Relaxed point defects in Ba2Sb2S5 (Pca21)

Each is one defect in a periodic cell, named by the atoms that it adds and removes. Nearby atoms may have rearranged, and its site needn't be the most stable one. Unless it was free, the lattice is the bulk crystal's, which may come from another functional.

Ba in place of one S atom (Ba17S39Sb16, charge -4), loosely relaxed in r2SCAN+rVV10:
72
Lattice="0 9.3036 0 0 0 12.2001 18.1248 0 0" pbc="T T T"
Ba 10.481 4.509 0.024
Ba 1.196 0.01 0.221
Ba 1.233 4.854 0.413
Sb 13.479 6.912 0.811
Sb 4.288 2.448 0.867
S 4.491 4.849 0.976
S 13.608 4.498 1.062
S 14.172 0.643 1.314
S 5.061 8.578 1.428
S 11.235 2.111 1.993
Sb 6.753 1.141 2.064
S 11.429 7.147 2.052
S 2.334 2.176 2.219
Sb 15.647 2.37 2.25
Sb 6.712 6.761 2.171
Sb 16.137 7.823 2.204
S 2.148 7.157 2.525
S 17.375 0.579 2.865
S 8.35 8.6 2.851
S 9.093 4.866 3.114
Sb 9.185 2.468 3.201
S 18.023 4.509 3.311
Sb 0.141 6.852 3.847
Ba 3.483 4.43 4.126
Ba 12.303 4.64 4.083
Ba 12.424 0.109 4.165
S 5.862 2.005 4.372
Ba 3.521 9.261 4.408
S 14.703 2.389 4.547
S 14.684 6.954 4.716
S 5.621 6.904 4.985
S 10.135 2.278 5.435
S 1.108 1.693 5.451
S 10.294 7.261 5.596
Ba 7.685 9.221 6.022
Ba 16.552 0.196 6.143
Ba 16.832 4.507 6.187
Ba 7.98 4.726 6.182
S 1.852 4.955 6.688
Sb 13.782 6.779 7.012
S 13.588 4.376 7.169
Sb 4.893 3.45 7.336
S 13.312 0.598 7.356
Sb 2.339 2.32 7.471
Ba 4.218 6.587 7.616
S 3.482 0.055 7.664
Sb 11.084 7.874 7.835
S 6.702 2.056 8.121
S 15.863 7.066 8.179
Sb 11.686 2.257 8.268
S 16.19 2.419 8.383
S 7.072 7.014 8.463
S 9.781 0.522 8.678
Sb 1.2 7.152 8.876
S 9.338 4.313 9.193
S 18.07 9.181 9.498
Sb 9.25 6.694 9.558
Sb 0.144 2.538 9.685
S 18.062 5.21 9.796
Ba 14.91 4.643 10.293
Ba 14.961 0.125 10.391
Ba 5.651 9.245 10.377
Ba 6.362 4.255 10.515
S 12.482 2.281 10.572
S 12.487 6.969 10.706
S 2.914 7.071 10.663
S 3.321 2.186 10.871
S 7.868 1.836 11.77
S 17.03 2.507 11.864
S 7.776 6.699 12.135
Ba 10.2 9.168 12.06
S 16.939 7.214 12.197

Ba in place of one S atom (Ba17S39Sb16, charge +1, atomic moments summing to 0.5 μB), relaxed in r2SCAN+rVV10:
72
Lattice="0 9.3036 0 0 0 12.2001 18.1248 0 0" pbc="T T T"
Ba 10.569 4.566 0.192
Ba 1.337 4.692 0.159
Sb 4.35 2.349 0.898
Sb 13.455 6.822 1
S 13.679 4.434 1.171
S 4.608 4.729 1.184
S 14.287 0.694 1.307
S 5.19 8.444 1.362
Sb 6.77 0.997 2.062
S 2.293 2.063 2.072
S 2.191 7.042 2.141
Sb 15.88 8.181 2.068
S 11.251 2.152 2.158
S 11.407 7.131 2.197
Sb 15.829 2.482 2.337
Sb 6.721 6.665 2.455
S 17.55 0.652 2.812
S 8.384 8.554 2.924
S 9.118 4.89 3.231
Sb 9.16 2.479 3.312
S 18.109 4.358 3.257
Sb 0.182 6.751 3.425
Ba 3.133 4.435 3.96
Ba 12.308 4.585 4.164
Ba 3.382 9.165 4.168
Ba 12.351 0.098 4.29
S 14.834 2.374 4.56
S 5.68 6.675 4.699
S 5.603 2.38 4.821
S 14.608 6.957 4.775
S 10.032 2.227 5.558
S 1.144 6.902 5.684
S 1.492 1.994 5.777
S 10.255 7.384 5.996
Ba 16.868 0.079 6.084
Ba 16.663 4.62 6.193
Ba 7.632 9.297 6.183
Ba 8.089 4.717 6.255
Sb 4.916 3.1 7.04
Sb 13.673 6.746 7.027
S 4.465 9.073 7.134
S 13.423 4.366 7.21
Ba 3.818 6.288 7.448
S 12.923 0.633 7.451
Sb 2.734 1.387 7.801
Sb 11.28 8.134 8.101
S 15.988 2.348 8.208
S 15.702 7.091 8.204
S 6.754 2.289 8.314
S 6.819 6.805 8.339
Sb 11.384 2.426 8.482
S 9.612 0.589 8.935
S 18.092 9.194 9.117
Sb 1.23 7.029 9.238
Sb 0.002 2.484 9.367
S 9.233 4.289 9.485
Sb 8.968 6.67 9.522
S 17.887 5.07 9.626
Ba 15.002 0.124 10.336
Ba 14.828 4.603 10.312
Ba 5.783 9.116 10.36
S 3.411 6.816 10.579
S 12.393 2.314 10.686
Ba 6.205 4.446 10.657
S 3.503 2.279 10.808
S 12.552 6.996 10.92
S 17.212 2.363 11.623
S 8.139 6.909 11.777
S 7.758 1.787 12.138
S 16.835 7.337 12.186
Ba 1.224 9.257 12.165
Ba 10.428 9.287 12.171

Ba in place of one S atom (Ba17S39Sb16, charge +3, atomic moments summing to 0.5 μB), relaxed in r2SCAN+rVV10:
72
Lattice="0 9.3036 0 0 0 12.2001 18.1248 0 0" pbc="T T T"
Ba 10.456 9.265 0.014
Ba 10.559 4.566 0.231
Ba 1.507 4.524 0.299
Sb 4.429 2.292 0.937
Sb 13.483 6.825 0.997
S 13.677 4.43 1.132
S 4.662 4.687 1.183
S 14.257 0.733 1.326
S 5.211 8.427 1.368
Sb 15.913 8.263 2.023
Sb 6.856 0.962 2.05
S 2.351 2 2.082
S 2.276 7.011 2.116
S 11.279 2.157 2.166
S 11.444 7.116 2.216
Sb 15.823 2.509 2.319
Sb 6.722 6.642 2.503
S 17.581 0.701 2.806
S 8.411 8.489 2.958
S 0.015 4.383 3.197
S 9.106 4.867 3.221
Sb 9.196 2.457 3.322
Sb 0.214 6.78 3.326
Ba 3.141 4.425 3.985
Ba 12.338 4.605 4.144
Ba 3.341 9.171 4.172
Ba 12.419 0.105 4.274
S 14.837 2.375 4.554
S 5.729 2.289 4.684
S 5.664 6.675 4.784
S 14.713 6.982 4.757
S 10.091 2.217 5.559
S 1.226 6.949 5.578
S 1.286 2.194 5.801
Ba 16.877 0.091 6.024
S 10.355 7.345 5.955
Ba 16.673 4.544 6.051
Ba 7.779 9.244 6.165
Ba 8.25 4.76 6.271
Sb 4.946 2.582 6.936
Sb 13.82 6.783 7.01
S 13.418 4.431 7.156
S 4.207 0.223 7.339
Ba 3.839 6.45 7.416
S 12.938 0.594 7.48
Sb 2.109 1.748 8.035
Sb 11.339 8.05 8.092
S 15.867 2.34 8.228
S 6.922 2.4 8.205
S 15.904 7.067 8.2
S 6.754 6.795 8.381
Sb 11.369 2.353 8.473
S 0.624 9.211 8.792
S 9.657 0.5 8.911
Sb 0.79 6.568 8.981
Sb 17.838 2.702 9.516
S 9.269 4.318 9.502
Sb 8.961 6.684 9.56
Ba 14.483 4.578 10.21
Ba 14.907 0.082 10.352
S 17.541 5.01 10.356
S 2.873 6.652 10.378
Ba 5.897 9.173 10.425
S 12.334 2.249 10.699
Ba 6.263 4.367 10.68
S 3.611 2.214 10.828
S 12.508 7.027 10.923
S 17.212 1.999 11.685
S 8.115 6.913 11.8
S 7.819 1.763 12.104
S 16.853 7.483 12.14
Ba 1.375 9.144 12.079

Ba in place of one S atom (Ba17S39Sb16, charge -3, atomic moments summing to 0.5 μB), relaxed in r2SCAN+rVV10:
72
Lattice="0 9.3036 0 0 0 12.2001 18.1248 0 0" pbc="T T T"
Ba 1.18 0.041 0.15
Ba 10.528 4.563 0.071
Ba 1.215 4.902 0.379
Sb 13.505 6.932 0.835
Sb 4.279 2.469 0.853
S 4.487 4.867 0.984
S 13.633 4.516 1.064
S 14.202 0.685 1.302
S 5.075 8.546 1.409
Sb 6.749 1.093 2.002
S 11.199 2.127 2.01
S 11.448 7.17 2.071
S 2.324 2.161 2.187
Sb 15.681 2.403 2.246
Sb 6.727 6.716 2.194
Sb 16.142 7.891 2.197
S 2.149 7.212 2.484
S 8.338 8.61 2.842
S 17.414 0.626 2.858
S 9.11 4.899 3.123
Sb 9.15 2.495 3.233
S 18.087 4.537 3.326
Sb 0.159 6.902 3.834
Ba 3.263 4.491 4.064
Ba 12.316 4.645 4.069
Ba 12.435 0.143 4.167
Ba 3.588 9.245 4.395
S 14.734 2.425 4.524
S 5.835 2.192 4.604
S 14.702 6.962 4.688
S 5.623 6.844 5.01
S 1.191 1.626 5.507
S 10.104 2.294 5.458
S 10.299 7.335 5.603
Ba 7.665 9.216 6.073
Ba 16.574 0.206 6.151
Ba 16.799 4.55 6.173
Ba 8.134 4.856 6.203
S 1.837 4.802 6.791
Sb 13.749 6.797 6.96
Sb 5.083 3.206 7.057
S 13.522 4.397 7.145
S 13.269 0.604 7.346
Sb 2.454 2.192 7.518
Ba 4.227 6.393 7.626
S 3.599 9.209 7.629
Sb 11.089 7.86 7.866
S 15.808 7.08 8.159
S 6.722 1.951 8.272
Sb 11.658 2.256 8.289
S 16.115 2.449 8.343
S 7.047 6.968 8.512
S 9.774 0.495 8.721
Sb 1.192 7.163 8.814
S 9.308 4.262 9.277
S 18.089 9.22 9.402
Sb 0.09 2.639 9.58
Sb 9.24 6.66 9.587
S 17.977 5.283 9.805
Ba 14.851 4.662 10.262
Ba 14.976 0.139 10.366
Ba 5.524 9.134 10.384
Ba 6.339 4.24 10.528
S 12.469 2.275 10.589
S 2.885 7.045 10.625
S 12.493 6.995 10.738
S 3.345 2.261 10.824
S 17.098 2.537 11.784
S 7.735 1.714 11.895
Ba 10.243 9.163 12.072
S 7.785 6.637 12.162
S 16.933 7.275 12.189

Sb in place of one Ba atom (Ba15S40Sb17, charge +1), loosely relaxed in r2SCAN+rVV10:
72
Lattice="0 9.3036 0 0 0 12.2001 18.1248 0 0" pbc="T T T"
S 16.919 7.83 0.032
Ba 10.378 4.558 0.147
Ba 1.485 4.843 0.087
Sb 0.731 0.292 0.642
Sb 4.316 2.467 0.93
Sb 13.475 6.799 0.968
S 13.674 4.411 1.166
S 14.17 0.894 1.291
S 4.513 4.85 1.278
S 5.168 8.577 1.358
Sb 6.791 1.122 1.995
S 1.935 7.423 1.979
S 2.253 2.127 2.143
Sb 15.707 8.393 2.101
S 11.213 2.236 2.177
S 11.48 7.156 2.197
Sb 15.734 2.723 2.317
Sb 6.732 6.808 2.361
S 17.589 0.795 2.77
S 8.459 8.667 2.8
S 0.022 4.406 3.155
S 9.083 4.983 3.289
Sb 18.118 6.797 3.329
Sb 9.138 2.577 3.36
Ba 12.348 0.183 4.319
Ba 3.217 4.618 4.268
Ba 12.207 4.676 4.271
Ba 3.326 9.146 4.27
S 14.925 2.372 4.567
S 5.737 6.891 4.581
S 5.579 2.251 4.773
S 14.735 6.965 4.837
S 1.04 6.925 5.507
S 10.053 2.328 5.593
S 1.313 1.847 6.029
S 10.407 7.397 5.97
Ba 7.765 9.248 6.073
Ba 16.918 9.207 6.229
Ba 16.831 4.512 6.265
Ba 7.668 4.679 6.252
Sb 4.708 2.413 7.073
Sb 13.803 6.777 7.09
S 13.587 4.387 7.238
S 4.52 4.798 7.231
S 12.988 0.692 7.448
S 3.916 8.504 7.402
Sb 11.345 8.151 8.11
Sb 2.292 1 8.151
S 6.745 2.097 8.27
S 16.031 2.159 8.345
S 6.921 7.045 8.261
Sb 2.381 6.715 8.444
S 15.798 7.092 8.373
Sb 11.372 2.461 8.456
S 9.687 0.6 8.9
S 0.648 8.555 8.93
S 9.091 4.296 9.358
S 18.076 4.892 9.449
Sb 8.987 6.702 9.439
Sb 0.001 2.495 9.526
Ba 14.845 4.561 10.232
Ba 5.894 4.596 10.328
Ba 14.759 0.155 10.366
Ba 5.691 9.111 10.379
S 3.441 6.749 10.602
S 12.345 2.385 10.695
S 3.48 2.404 10.866
S 12.567 6.966 10.919
S 8.114 6.939 11.685
S 17.253 2.297 11.816
S 7.738 1.881 12.052
Ba 10.324 0.008 12.196

Sb in place of one Ba atom (Ba15S40Sb17, charge +3), loosely relaxed in r2SCAN+rVV10:
72
Lattice="0 9.3036 0 0 0 12.2001 18.1248 0 0" pbc="T T T"
Ba 10.406 0.073 0.015
Ba 1.36 9.301 0.034
Ba 1.354 4.737 0.097
Ba 10.42 4.611 0.201
Sb 4.311 2.575 1.093
Sb 13.417 6.795 1.078
S 13.63 4.429 1.175
S 4.539 4.948 1.211
S 5.161 8.628 1.283
S 14.205 0.654 1.364
Sb 15.905 8.171 1.92
Sb 6.761 1.146 2.016
S 2.115 7.045 2.131
S 11.133 2.268 2.223
S 2.343 2.152 2.316
Sb 15.755 2.489 2.336
S 11.387 7.198 2.254
Sb 6.654 6.896 2.393
S 17.488 0.643 2.765
S 8.408 8.719 2.815
S 18.099 4.269 3.167
Sb 0.08 6.667 3.296
Sb 9.064 2.658 3.397
S 9.015 5.054 3.367
Ba 3.159 4.705 4.225
Ba 12.306 0.19 4.331
Ba 12.226 4.675 4.263
S 14.793 2.424 4.555
S 5.569 7.134 4.592
S 14.63 7.051 4.744
Sb 3.477 9.149 4.792
S 5.187 1.775 4.856
S 9.952 2.322 5.617
S 0.877 6.865 5.558
S 1.612 1.51 5.926
Ba 16.816 -0.001 6.017
Ba 16.59 4.656 6.146
S 10.346 7.362 6.075
Ba 7.753 9.248 6.127
Ba 7.886 4.781 6.402
Sb 13.744 6.862 7.048
S 4.607 4.845 7.105
Sb 4.676 2.48 7.231
S 3.972 8.466 7.184
S 13.507 4.488 7.263
S 12.939 0.739 7.479
Sb 2.316 0.874 8.206
S 16.046 2.272 8.169
Sb 11.342 8.185 8.174
S 6.797 2.18 8.256
S 6.934 7.074 8.344
S 15.77 7.183 8.26
Sb 2.219 6.572 8.41
Sb 11.374 2.509 8.503
S 0.582 8.483 8.839
S 9.686 0.629 8.956
Sb 18.116 2.584 9.331
S 0.076 5.02 9.269
S 9.081 4.343 9.465
Sb 9.009 6.749 9.542
Ba 14.841 0.231 10.337
Ba 14.897 4.706 10.3
Ba 5.918 4.662 10.384
Ba 5.923 9.19 10.427
S 3.348 6.888 10.525
S 12.387 2.458 10.713
S 3.562 2.267 10.986
S 12.638 7.108 10.978
S 17.258 2.371 11.573
S 8.127 7.001 11.775
S 16.823 7.454 11.992
S 7.747 1.967 12.139

Sb in place of one Ba atom (Ba15S40Sb17, charge -1), loosely relaxed in r2SCAN+rVV10:
72
Lattice="0 9.3036 0 0 0 12.2001 18.1248 0 0" pbc="T T T"
Ba 10.319 0.04 0.019
Ba 1.537 4.854 0.056
Ba 10.449 4.628 0.179
Sb 4.278 2.425 0.918
Sb 13.415 6.889 0.993
S 13.62 4.513 1.189
S 4.779 4.777 1.191
S 14.257 0.777 1.427
S 5.185 8.548 1.367
Sb 6.733 1.15 1.97
S 2.276 2.278 2.146
Sb 15.878 8.268 2.073
S 11.223 2.249 2.173
S 11.399 7.218 2.226
S 2.172 6.945 2.259
Sb 6.787 6.828 2.378
Sb 15.875 2.566 2.507
S 8.45 8.736 2.817
S 17.514 0.659 2.887
S 9.128 4.988 3.319
Sb 9.14 2.58 3.353
Sb 0.083 6.642 3.384
S 18.098 4.238 3.552
Ba 3.266 4.62 4.167
Ba 12.288 4.69 4.228
Ba 3.172 9.17 4.197
Ba 12.355 0.208 4.311
S 5.791 6.898 4.592
S 14.807 2.409 4.715
S 5.534 2.206 4.827
S 14.666 7.073 4.766
S 10.028 2.313 5.595
S 0.862 7.071 5.635
S 1.274 1.854 6.017
S 10.375 7.434 5.97
Ba 16.737 0.082 6.128
Ba 7.705 9.253 6.066
Ba 7.713 4.694 6.259
Ba 16.878 4.565 6.471
Sb 4.688 2.464 7.121
Sb 13.783 6.829 7.066
S 4.602 4.861 7.186
S 13.599 4.453 7.256
S 3.923 8.619 7.344
S 12.991 0.724 7.48
Sb 2.269 1.036 8.097
Sb 11.339 8.181 8.102
S 6.741 2.099 8.283
S 6.933 7.062 8.274
S 15.769 7.194 8.33
Sb 2.409 6.473 8.399
S 16.097 2.197 8.507
Sb 11.394 2.504 8.479
S 9.701 0.649 8.924
S 0.608 8.36 8.856
S 0.329 4.936 9.295
S 9.127 4.342 9.362
Sb 8.999 6.75 9.459
Sb 18.079 2.363 9.927
Ba 14.898 4.739 10.322
Ba 5.964 4.571 10.355
Ba 5.64 9.116 10.37
Ba 14.735 0.217 10.451
S 3.512 6.677 10.522
S 12.348 2.456 10.72
S 3.54 2.405 10.801
S 12.462 7.054 10.929
Sb 0.477 8.914 11.297
S 8.122 6.957 11.703
S 7.727 1.865 12.038
S 16.956 3.062 11.952
S 16.695 7.395 11.976

Sb in place of one Ba atom (Ba15S40Sb17, charge -3), relaxed in r2SCAN+rVV10:
72
Lattice="0 9.3036 0 0 0 12.2001 18.1248 0 0" pbc="T T T"
Ba 10.276 0.011 0.023
Ba 1.388 9.242 0.037
Ba 1.544 4.604 0.206
Ba 10.379 4.554 0.175
S 4.615 5.043 0.579
Sb 13.45 6.799 1.013
S 13.588 4.403 1.146
S 14.186 0.653 1.346
S 5.192 8.886 1.429
Sb 6.682 1.544 1.729
Sb 15.934 8.176 2.026
S 11.148 2.195 2.143
S 2.283 7.03 2.161
S 11.394 7.116 2.175
Sb 15.704 2.516 2.312
S 2.647 2.306 2.431
Sb 4.807 3.647 2.487
Sb 6.876 7.098 2.473
S 17.504 0.721 2.773
S 8.666 8.694 2.925
S 17.784 4.472 3.008
S 8.974 4.858 3.258
Sb 0.176 6.813 3.26
Sb 9.094 2.405 3.465
Ba 12.159 4.66 4.231
Ba 12.306 0.152 4.264
Ba 3.487 8.982 4.336
S 14.723 2.425 4.55
S 6.074 1.865 4.732
Sb 2.491 3.589 4.689
S 5.942 7.016 4.705
S 14.631 7.047 4.788
S 0.775 7.143 5.564
S 10.257 2.376 5.675
S 0.802 2.265 5.941
S 10.511 7.317 6
Ba 16.722 0.124 6.052
Ba 7.601 4.538 6.217
Ba 16.748 4.617 6.15
Ba 7.944 9.172 6.157
Sb 4.535 2.423 6.613
Sb 13.799 6.833 7.085
S 4.48 4.758 7.175
S 13.551 4.464 7.254
S 13.007 0.656 7.473
S 3.853 8.607 7.593
S 6.582 1.978 8.115
Sb 11.388 8.103 8.162
S 15.912 2.288 8.298
S 6.904 6.931 8.257
S 15.839 7.175 8.278
Sb 2.451 1.266 8.442
Sb 11.411 2.443 8.476
Sb 2.199 6.891 8.468
S 9.727 0.583 8.928
S 0.599 8.783 8.998
S 9.102 4.256 9.323
Sb 18.016 2.594 9.445
Sb 8.982 6.656 9.418
S 18.073 4.987 9.524
Ba 5.833 4.29 10.088
Ba 14.936 4.681 10.341
Ba 5.739 9.036 10.348
Ba 14.858 0.169 10.406
S 3.393 1.901 10.694
S 12.383 2.371 10.727
S 3.19 6.876 10.671
S 12.552 7.013 10.927
S 7.635 2.001 11.717
S 17.174 2.266 11.705
S 8.151 6.925 11.673
S 16.824 7.452 12.063

Sb in place of one Ba atom (Ba15S40Sb17, charge +2, atomic moments summing to 0.7 μB), relaxed in r2SCAN+rVV10:
72
Lattice="0 9.3036 0 0 0 12.2001 18.1248 0 0" pbc="T T T"
Ba 10.403 0.065 0.026
Ba 1.345 9.3 0.05
Ba 1.364 4.736 0.147
Ba 10.425 4.61 0.205
Sb 4.313 2.538 1.041
Sb 13.411 6.819 1.038
S 13.621 4.445 1.164
S 4.57 4.915 1.186
S 14.204 0.685 1.332
S 5.169 8.634 1.28
Sb 6.764 1.164 2.026
Sb 15.883 8.188 1.951
S 11.161 2.268 2.224
S 2.157 7.067 2.159
S 11.379 7.18 2.234
S 2.327 2.167 2.263
Sb 15.76 2.5 2.329
Sb 6.66 6.906 2.386
S 17.492 0.67 2.77
S 8.411 8.718 2.83
S 18.078 4.321 3.2
Sb 0.102 6.724 3.316
Sb 9.089 2.634 3.405
S 9.022 5.031 3.366
Ba 3.155 4.692 4.194
Ba 12.234 4.673 4.246
Ba 12.313 0.176 4.317
S 14.79 2.412 4.551
S 5.577 7.133 4.593
S 14.625 7.031 4.765
Sb 3.49 9.139 4.794
S 5.182 1.788 4.864
S 9.979 2.324 5.63
S 0.914 6.86 5.586
S 1.608 1.497 5.928
S 10.338 7.379 6.048
Ba 16.833 9.281 6.022
Ba 16.592 4.654 6.143
Ba 7.752 9.263 6.124
Ba 7.885 4.789 6.397
S 4.604 4.845 7.092
Sb 13.735 6.847 7.059
Sb 4.656 2.479 7.236
S 3.984 8.451 7.178
S 13.503 4.469 7.264
S 12.938 0.739 7.466
Sb 2.32 0.841 8.204
S 6.791 2.196 8.246
S 16.062 2.26 8.174
Sb 11.328 8.191 8.158
S 6.931 7.086 8.342
S 15.767 7.165 8.265
Sb 2.201 6.56 8.438
Sb 11.375 2.508 8.502
S 0.559 8.47 8.858
S 9.677 0.641 8.967
Sb 0.006 2.575 9.346
S 0.076 5.016 9.309
S 9.077 4.355 9.462
Sb 9.005 6.76 9.544
Ba 14.841 0.207 10.34
Ba 14.891 4.69 10.307
Ba 5.906 4.675 10.38
Ba 5.922 9.211 10.43
S 3.342 6.898 10.546
S 12.388 2.443 10.71
S 3.53 2.291 10.931
S 12.585 7.071 10.944
S 17.244 2.368 11.576
S 8.118 7.006 11.776
S 16.82 7.453 12.021
S 7.768 1.965 12.135

Sb in place of one Ba atom (Ba15S40Sb17, charge -2, atomic moments summing to 0.5 μB), loosely relaxed in r2SCAN+rVV10:
72
Lattice="0 9.3036 0 0 0 12.2001 18.1248 0 0" pbc="T T T"
Ba 10.247 0.015 0.014
Ba 1.392 9.216 0.068
Ba 1.555 4.593 0.167
Ba 10.386 4.56 0.161
S 4.605 5.031 0.55
Sb 13.437 6.804 1.006
S 13.606 4.413 1.157
S 14.212 0.68 1.35
S 5.175 8.88 1.438
Sb 6.664 1.543 1.727
Sb 15.912 8.174 2.011
S 11.151 2.201 2.131
S 2.298 6.992 2.174
S 11.386 7.123 2.167
Sb 15.736 2.502 2.338
S 2.678 2.277 2.453
Sb 4.819 3.677 2.486
Sb 6.897 7.097 2.467
S 17.528 0.694 2.781
S 8.666 8.709 2.919
S 17.957 4.403 3.121
S 8.981 4.878 3.238
Sb 0.191 6.802 3.273
Sb 9.095 2.425 3.437
Ba 12.157 4.667 4.226
Ba 12.282 0.153 4.262
Ba 3.52 8.919 4.355
S 14.733 2.426 4.559
Sb 2.305 3.61 4.594
S 6.057 1.926 4.736
S 5.971 7.001 4.706
S 14.622 7.038 4.796
S 0.796 7.13 5.574
S 10.226 2.382 5.659
Ba 16.691 0.106 6.042
S 0.795 2.262 5.953
S 10.488 7.321 6.01
Ba 7.94 9.186 6.14
Ba 7.653 4.587 6.201
Ba 16.695 4.641 6.197
Sb 4.59 2.432 6.649
S 4.532 4.769 7.133
Sb 13.777 6.844 7.093
S 13.539 4.47 7.266
S 12.996 0.673 7.458
S 3.888 8.604 7.609
S 6.511 1.945 8.145
S 6.912 6.95 8.25
Sb 11.369 8.133 8.164
S 15.919 2.281 8.299
S 15.826 7.184 8.281
Sb 2.247 6.875 8.446
Sb 2.428 1.242 8.483
Sb 11.402 2.457 8.472
S 9.695 0.605 8.915
S 0.641 8.799 8.99
S 9.088 4.248 9.308
Sb 18.019 2.613 9.429
Sb 8.979 6.653 9.421
S 18.081 5.005 9.486
Ba 5.847 4.321 10.08
Ba 14.919 4.686 10.348
Ba 14.838 0.17 10.403
Ba 5.734 8.994 10.388
S 3.36 1.871 10.712
S 12.372 2.379 10.72
S 3.201 6.853 10.658
S 12.542 7.016 10.925
S 7.602 1.998 11.711
S 17.218 2.272 11.693
S 8.131 6.905 11.673
S 16.826 7.439 12.063

Sb in place of one S atom (Ba16S39Sb17, charge +1), loosely relaxed in r2SCAN+rVV10:
72
Lattice="0 9.3036 0 0 0 12.2001 18.1248 0 0" pbc="T T T"
Ba 10.503 4.63 0.135
Ba 1.308 4.818 0.164
Ba 1.226 0.236 0.335
Sb 4.356 2.598 0.946
S 4.54 4.997 0.952
Sb 13.444 6.868 0.996
S 13.666 4.49 1.18
S 5.124 8.623 1.346
S 14.235 0.784 1.38
Sb 6.78 1.162 1.96
S 11.219 2.262 2.132
Sb 15.832 8.253 2.091
S 11.403 7.185 2.182
S 2.408 2.319 2.313
Sb 6.743 6.844 2.328
S 2.156 7.109 2.25
Sb 15.782 2.589 2.396
S 8.442 8.7 2.774
S 17.491 0.739 2.899
Sb 9.142 2.595 3.309
S 9.062 5.002 3.262
S 0.019 4.362 3.351
Sb 0.076 6.753 3.42
Ba 3.317 4.71 4.211
Ba 12.314 0.2 4.273
Ba 12.23 4.713 4.254
Ba 3.317 9.186 4.32
S 14.765 2.483 4.603
S 5.78 6.89 4.565
S 5.65 2.217 4.768
S 14.635 7.028 4.815
S 10.024 2.319 5.551
S 0.91 7.024 5.69
Ba 16.657 0.138 5.978
S 10.43 7.394 5.978
S 1.27 1.759 6.096
Ba 7.787 9.207 6.056
Ba 7.716 4.638 6.228
Ba 16.761 4.595 6.299
Sb 4.698 2.304 7.057
Sb 13.817 6.869 7.112
S 4.635 4.696 7.238
S 13.632 4.499 7.318
S 13.008 0.711 7.433
S 3.914 8.368 7.37
Sb 11.353 8.195 8.116
Sb 2.218 0.844 8.162
Sb 2.415 6.436 8.159
S 6.738 1.974 8.283
S 16.001 2.211 8.314
S 6.89 6.992 8.28
S 15.907 7.259 8.317
Sb 11.442 2.508 8.448
S 9.72 0.669 8.885
S 9.161 4.318 9.332
S 0.112 4.879 9.311
Sb 0.424 8.081 9.331
Sb 8.99 6.727 9.424
Sb 18.095 2.459 9.491
Ba 6.104 4.401 10.307
Ba 14.971 4.687 10.343
Ba 14.8 0.21 10.436
Ba 5.691 9.076 10.381
S 2.611 7.357 10.575
S 12.404 2.433 10.682
S 3.404 2.292 10.92
S 12.573 7.041 10.909
S 17.127 2.458 11.731
S 8.113 6.921 11.67
S 7.712 1.85 11.976
Ba 10.35 0.031 12.166
S 16.859 7.496 12.186

Sb in place of one S atom (Ba16S39Sb17, charge +3), loosely relaxed in r2SCAN+rVV10:
72
Lattice="0 9.3036 0 0 0 12.2001 18.1248 0 0" pbc="T T T"
Ba 10.353 0.044 0.064
Ba 1.376 4.724 0.149
Ba 10.496 4.44 0.34
Sb 13.272 6.838 0.804
Sb 4.292 2.376 0.978
S 13.662 4.505 1.13
S 4.566 4.75 1.239
S 14.21 0.719 1.285
S 5.221 8.432 1.391
Sb 15.786 8.126 1.912
Sb 6.728 1.058 2.085
S 2.249 2.064 2.155
S 11.261 2.136 2.25
Sb 6.914 6.722 2.228
S 2.12 7.069 2.156
Sb 15.774 2.462 2.333
S 11.425 7.159 2.256
S 17.413 0.539 2.757
S 8.388 8.594 2.934
S 18.051 4.332 3.198
S 9.124 4.893 3.282
Sb 0.037 6.736 3.313
Sb 9.16 2.474 3.391
Ba 3.017 4.492 4.086
Ba 12.359 4.615 4.192
Ba 12.43 0.126 4.308
Ba 3.263 9.136 4.297
S 14.832 2.391 4.575
S 5.637 2.415 4.826
S 14.647 6.993 4.842
S 5.582 6.682 4.851
S 10.052 2.229 5.622
S 0.954 6.958 5.566
S 10.221 7.458 5.815
S 1.372 2.004 5.869
Ba 16.851 0.053 6.081
Ba 7.595 0.052 6.22
Ba 16.693 4.637 6.163
Ba 8.182 4.71 6.323
Sb 4.864 3.036 7.045
Sb 4.818 6.222 7.127
Sb 13.71 6.776 7.09
S 13.481 4.404 7.27
S 4.145 8.946 7.392
S 12.887 0.612 7.515
Sb 11.194 8.122 7.928
Sb 2.466 1.394 7.973
S 16.036 2.352 8.241
S 6.767 2.365 8.331
S 15.696 7.177 8.332
S 6.881 6.837 8.361
Sb 11.347 2.403 8.557
Sb 1.988 6.858 8.599
S 0.645 8.918 8.877
S 9.603 0.56 8.972
Sb 0.006 2.701 9.39
S 0.032 5.212 9.392
S 9.225 4.254 9.601
Sb 9.354 6.594 9.825
Ba 14.889 4.674 10.312
Ba 14.903 0.241 10.359
Ba 5.739 9.154 10.371
Ba 6.082 4.492 10.644
S 12.375 2.304 10.743
S 3.242 6.913 10.666
S 11.982 6.828 10.806
S 3.491 2.279 10.864
S 17.178 2.464 11.603
S 8.006 6.86 11.936
S 16.791 7.411 12.014
S 7.713 1.842 12.16
Ba 1.247 9.273 12.152
